Sn5C4O (R-3m)

Sn5C4O was modelled from Zr5C4O (R-3m; itself a constructed crystal) by replacing Zr by Sn.

Method
Structure relaxed by r2SCAN in our DFT code. Relaxed separately: the hybrid HSE06 (our DFT code), PBEsol (our DFT code) and the machine-learned potential SevenNet-l3i5.

Computing times, on virtual CPUs of a shared AMD EPYC server
Method | k-points | One run
r2SCAN (our DFT code) | 12×12×12 | 2.6 min on 1 CPU
PBEsol (our DFT code) | 12×12×12 | 92 s on 1 CPU
OFR2 (VASP) | 12×12×12 | not given
r2SCAN+D3(BJ)-ATM (our DFT code) | 12×12×12 | 83 s on 1 CPU
HSE06 (our DFT code) | 11×11×11 | 47 s on 16 CPUs
HSE12s (our DFT code) | 11×11×11 | 54 s on 16 CPUs
SevenNet-l3i5 | n/a | under 1 s on 1 CPU
One run is the wall time to compute the 10-atom cell from scratch, at fixed geometry with those k-points, plus any analysis of its bands, orbitals and charges, which differs between methods.

A machine-learned potential finds that this structure, once disturbed, distorts and gains at least 43 meV per atom. The formation energy's elemental references include diamond-cubic C. HSE06 tends to make a metal's bands too wide and its moments too large, so a GGA is often nearer to measurement. The density of states is a broadened average over interpolated bands, and can be 20% or more from the value at the Fermi level itself.

Structure
The crystal is trigonal (R-3m). Its primitive cell in extended XYZ format, in Å:
10
Lattice="1.706 2.9548 0 -1.706 2.9548 0 0 -1.9699 13.8629" pbc="T T T"
C 0 0 4.279
C 0 3.94 9.584
C 0 0 12.451
C 0 3.94 1.412
O 0 1.97 6.931
Sn 0 0 0
Sn 0 0 8.471
Sn 0 3.94 5.392
Sn 0 1.97 2.689
Sn 0 1.97 11.174

Properties
Property | Method and value
Formation energy (eV/atom) | r2SCAN gives 0.798, HSE06 gives 0.926, PBEsol gives 0.748, SevenNet-l3i5 gives 0.860
Volume per atom (Å³) | r2SCAN gives 13.98, HSE06 gives 13.80, PBEsol gives 13.82, SevenNet-l3i5 gives 14.31
Bulk modulus (GPa) | PBEsol gives 135
Density of states at E_F (states/eV per atom) | r2SCAN gives 0.19, HSE06 gives 0.16, PBEsol gives 0.20
Shear modulus (GPa) | PBEsol gives 49
Debye temperature from elasticity (K) | PBEsol gives 347
Highest phonon at Γ (cm⁻¹) | PBEsol gives 432, SevenNet-l3i5 gives 408

It has no band gap in r2SCAN, and the states at the Fermi level are mainly Sn s, Sn p and C p. It has none in HSE06 or HSE12s either.

Stability
At 0 K, r2SCAN finds almost no stiffness against one strain. In r2SCAN it is unstable against its elements.